Relaxed surfaces of Cu2CdSnS4 (I-4)

Miller indices refer to the conventional cell with roughly a = 5.5 Å, c = 11.0 Å. A slab's termination, or an adsorbate's site, needn't be the most stable one. Unless it was free, the lattice is the bulk crystal's, which may come from another functional.

A (101) slab (3 Cd, 6 Cu, 12 S and 3 Sn atoms), relaxed in r2SCAN+rVV10 with the first 10 atoms held:
24
Lattice="5.4914 0 0 -2.7457 6.1885 0 0 0 28.6622" pbc="T T F"
Cu 2.746 2.485 11.629
S 4.163 0.733 12.111
Cd 0 4.97 12.86
S 1.536 3.072 13.501
Sn 0 1.267 14.09
S -1.417 5.558 14.865
Cu 2.746 3.752 15.32
S 3.955 1.893 15.882
Cu 2.746 0.049 16.551
S 1.417 4.485 17.033
S -1.194 3.127 7.186
Cd 3.046 1.399 8.354
S 1.551 5.464 8.519
Sn -0.005 3.746 9.115
S 1.256 1.813 10.017
Cu 2.68 6.136 10.349
S -1.523 4.33 10.984
Cd -0.02 2.55 17.756
S 1.506 0.619 18.412
Sn 2.696 5.008 19.049
S 3.985 3.03 19.825
Cu 3.101 0.912 19.895
Cu 0.047 4.286 20.591
S 1.56 5.694 21.104

A (110) slab (6 Cd, 12 Cu, 24 S and 6 Sn atoms), relaxed in r2SCAN+rVV10:
48
Lattice="7.7661 0 0 0 11.0921 0 0 0 26.0291" pbc="T T F"
S 0.025 1.23 7.014
Cu 6.6 2.716 7.928
S 6.131 7.715 7.886
Sn 2.171 2.014 7.962
Cu 0.202 11.052 8.913
S 5.443 4.101 9.044
Cd 7.638 5.731 9.046
S 1.913 9.549 9.025
S 1.889 4.25 9.066
Cu 4.942 6.322 9.12
S 6.226 9.436 9.169
Cd 4.098 10.725 9.28
Cu 1.864 2.74 10.807
S 0.008 1.279 10.866
Sn 5.781 2.717 11.047
S 4.039 7.059 11.022
S 3.743 1.337 11.15
Sn 1.955 8.324 11.101
Cu 5.945 8.453 11.206
S 7.727 6.963 11.301
S 1.8 4.02 12.826
S 5.978 4.173 12.993
Cu 0.093 5.512 13.048
Cd 3.825 5.502 12.988
S 5.671 9.719 13.036
Cd 0.058 11.048 13.041
Cu 3.79 11.058 12.981
S 2.083 9.566 13.203
S 3.922 1.417 14.728
Cu 5.705 2.907 14.823
Sn 1.929 2.778 14.928
S 0.14 6.883 14.879
S 7.61 1.513 15.007
Sn 5.868 8.263 14.982
S 3.875 6.825 15.163
Cu 2.019 8.286 15.222
Cd 7.551 5.178 16.749
Cu 6.707 0.776 16.909
S 5.423 3.89 16.861
Cd 4.011 0.184 16.983
S 1.97 4.003 17.004
S 6.206 9.647 16.985
S 1.994 9.796 16.964
Cu 3.681 5.506 17.116
S 5.518 2.169 18.143
Sn 1.712 7.56 18.067
Cu 5.049 8.262 18.101
S 3.858 6.776 19.015

A (101) slab (6 Cd, 12 Cu, 24 S and 6 Sn atoms), relaxed in r2SCAN+rVV10 with the first 22 atoms held:
48
Lattice="6.7703 0 0 -2.3161 10.0391 0 0 0 29.1441" pbc="T T F"
S 2.354 0.637 11.443
S 4.581 5.656 11.443
Cu 1.158 2.49 12.111
Cu 3.385 7.51 12.111
S 5.752 1.905 12.593
S 1.209 6.925 12.593
Cd 4.543 3.992 13.342
Cd 0 9.012 13.342
S 2.185 3.357 13.983
S 4.412 8.377 13.983
Sn 5.701 0.474 14.572
Sn 1.158 5.494 14.572
S 3.428 0.03 15.347
S -1.115 5.049 15.347
Cu 2.316 1.976 15.802
Cu 4.543 6.996 15.802
S 0.126 1.625 16.364
S 2.354 6.644 16.364
Cu 5.701 3.478 17.033
Cu 1.158 8.498 17.033
S 3.525 2.893 17.515
S -1.018 7.913 17.515
S 1.112 0.648 7.535
S 3.276 5.746 7.577
Cu 2.968 1.515 8.074
Cd 0.292 2.681 8.691
Cd 2.247 7.61 8.784
S -0.201 7.316 8.937
S 4.584 2.439 9.091
Sn 3.441 4.568 9.613
Sn -1.109 9.395 9.688
S 3.339 9.105 10.415
S 1.163 4.107 10.461
Cu 4.52 1.001 10.912
Cu -0.005 6.074 10.852
Cd -2.146 10.012 18.335
Cd 2.422 5.006 18.364
S -0.001 4.408 18.817
S 2.221 9.434 18.811
Sn 3.609 1.552 19.599
Sn -1.092 6.491 19.552
Cu 2.011 7.748 20.226
S 1.248 1.201 20.276
Cu -0.358 2.808 20.284
S 3.452 6.073 20.367
Cu -0.567 9.29 20.985
S 0.163 7.345 21.43
S 4.669 2.364 21.498

A (112) slab (4 Cd, 8 Cu, 16 S and 4 Sn atoms), relaxed in r2SCAN+rVV10 with the first 16 atoms held:
32
Lattice="6.7703 0 0 0 7.7661 0 0 0 24.8212" pbc="T T F"
Cu 2.316 0 10.371
Cu 5.701 1.942 10.371
Cd 2.316 3.883 10.371
Sn 5.701 5.825 10.371
S 0.126 0.084 11.028
S 3.525 1.794 11.114
S 6.728 3.799 11.269
S 3.428 5.972 11.252
Cd 0.089 0 13.552
Sn 3.474 1.942 13.552
Cu 0.089 3.883 13.552
Cu 3.474 5.825 13.552
S 4.67 3.967 14.209
S 1.298 5.677 14.295
S 1.201 2.089 14.433
S 4.501 7.682 14.45
Sn 1.136 2.044 6.611
Cd 4.471 0.206 7.796
Cu 4.488 3.934 7.798
S 2.309 3.99 7.813
Cu 1.177 5.877 7.81
S 5.714 5.802 7.898
S 2.07 0.115 8.05
S 5.811 2.206 8.075
Cu 4.653 0.029 16.772
Cu 1.246 1.873 16.787
Cd 4.676 3.805 16.845
Sn 1.289 5.827 16.779
S 2.476 0.064 17.44
S 5.903 1.729 17.391
S 2.262 3.778 17.613
S 5.774 5.961 17.552

A (213) slab (6 Cd, 12 Cu, 24 S and 6 Sn atoms), relaxed in r2SCAN+rVV10 with the first 18 atoms held:
48
Lattice="6.7703 0 0 2.2271 12.0756 0 0 0 26.2877" pbc="T T F"
S 2.354 10.308 10.915
Cd 2.316 2.07 11.281
S 5.752 11.935 11.448
Sn 5.701 3.943 11.793
S 6.728 1.752 12.126
Cu 2.316 5.816 12.304
S 3.428 3.853 12.682
Cu 5.701 7.689 12.816
S 6.897 5.724 12.961
Cd 2.316 9.562 13.327
S 3.525 7.351 13.494
Sn 5.701 11.435 13.839
S 6.728 9.244 14.172
Cu 6.859 1.232 14.35
S 3.428 11.345 14.728
Cu 3.474 3.105 14.861
S 4.67 1.14 15.006
Cd 6.859 4.978 15.373
Sn 1.163 1.117 7.167
S 7.752 8.845 7.363
Cd 6.661 11.041 7.722
S 4.238 10.959 7.919
S 5.751 0.897 8.538
Cu 4.491 2.664 8.789
S 2.309 2.762 8.838
Cu 1.152 4.565 9.289
S 5.7 4.475 9.367
Cd 4.591 6.68 9.66
Sn 7.93 8.567 9.675
S 2.179 6.365 10.07
Cu 4.488 10.577 10.12
Cu 5.722 0.213 10.72
S 5.681 8.595 10.69
S 1.296 2.773 15.535
Sn 3.532 6.965 15.92
S 4.495 4.711 16.152
Cu 6.75 8.958 16.465
S 7.956 6.874 16.672
Cu 3.422 10.561 16.928
S 4.654 8.641 17.189
Cd 4.616 0.344 17.529
S 8.088 10.295 17.533
Sn 1.193 2.185 17.958
Cu 4.247 3.704 18.104
Cu 1.712 5.402 18.117
S 2.219 0.036 18.27
S 5.711 2.218 18.818
S 2.385 3.798 19.332

A (123) slab (6 Cd, 12 Cu, 24 S and 6 Sn atoms), relaxed in r2SCAN+rVV10 with the first 18 atoms held:
48
Lattice="6.7703 0 0 -2.2271 12.0756 0 0 0 26.5203" pbc="T T F"
Cu 4.543 4.584 11.148
S 0.131 0.682 11.281
Cu 1.158 2.711 11.659
S 1.204 10.666 11.87
Cd 4.543 0.838 12.17
S 4.506 8.913 12.581
Sn -1.069 11.041 12.682
S 1.107 7.241 12.949
Cu 2.316 9.168 13.193
S 4.675 5.266 13.327
Cu -1.069 7.295 13.705
S 1.204 3.175 13.916
Cd 2.316 5.422 14.216
S 4.506 1.421 14.627
Sn 5.701 3.549 14.727
S -1.12 11.825 14.994
Cu 2.316 1.676 15.239
S 2.448 9.85 15.373
S 2.452 3.411 7.101
S 5.676 1.455 7.692
Cd 0.292 3.344 8.358
Cu 3.045 4.949 8.432
S -0.053 11.757 8.398
Sn 3.449 1.689 8.577
S 3.259 10.23 8.771
S 0.159 8.177 9.142
Cu -2.209 11.993 9.061
Cu 1.185 10.233 9.56
S 3.476 6.272 10.03
Cd 4.601 8.642 10.007
S -0.034 4.386 10.575
Sn 1.114 6.573 10.616
S 3.347 2.64 10.875
Cu 3.453 11.885 15.799
S -1.022 7.92 15.918
Cd 0.182 10.162 16.469
S 2.299 6.047 16.694
Cu 0.097 6.193 16.67
Sn 3.505 8.214 16.884
S 5.739 4.31 17.074
Cu 3.501 4.263 17.184
S 2.595 2.277 17.464
Cd 0.192 2.193 17.773
S 5.669 0.172 18.059
Cu 4.663 10.514 18.819
S 0.08 10.708 18.871
S 3.42 8.758 19.156
Sn 3.505 0.769 19.406

A (102) slab (6 Cd, 12 Cu, 24 S and 6 Sn atoms), relaxed in r2SCAN+rVV10 with the first 16 atoms held:
48
Lattice="5.4914 0 0 0 15.6096 0 0 0 24.3681" pbc="T T F"
S 4.163 0.156 11.092
S 3.955 3.932 11.134
Cu 2.746 1.971 11.187
Cu 2.746 5.873 11.187
Sn 2.746 9.775 11.187
S 4.282 11.674 11.198
Cd 2.746 13.678 11.187
S 4.074 7.73 11.325
S 1.417 6.029 13.043
Sn 0 0.039 13.138
S 1.536 1.937 13.149
Cd 0 3.941 13.138
Cu 0 7.843 13.138
S 1.209 9.805 13.086
Cu 0 11.746 13.138
S 1.328 13.603 13.276
Sn 2.562 13.536 6.974
S 3.744 7.812 7.119
S 4.206 3.985 7.223
S 4.304 15.372 7.205
S 4.172 11.688 7.451
Cd 3.113 1.793 7.735
Cu 3.128 5.856 7.804
Cu 3.16 9.788 7.753
Cd 5.316 7.871 9.033
S 1.387 9.935 9.146
Sn 0.029 3.935 9.249
S 1.255 13.687 9.2
Cu 5.414 15.507 9.168
S 1.47 5.894 9.292
Cu 0.002 11.822 9.253
S 1.256 1.823 9.399
S 4.206 7.868 15.029
S 4.183 11.892 14.961
S 3.962 0.075 15.063
Sn 2.735 5.92 15.125
Cu 2.775 13.661 15.085
Cu 2.626 1.971 15.248
S 4.041 3.836 15.204
Cd 2.637 9.935 15.234
Cu 0.369 4.013 16.483
Cu 0.355 7.952 16.52
Cd 0.467 0.09 16.692
S 1.273 5.974 17.015
S 1.615 13.56 17.037
S 1.463 2.237 17.136
S 1.251 9.787 17.281
Sn 5.278 11.86 17.293
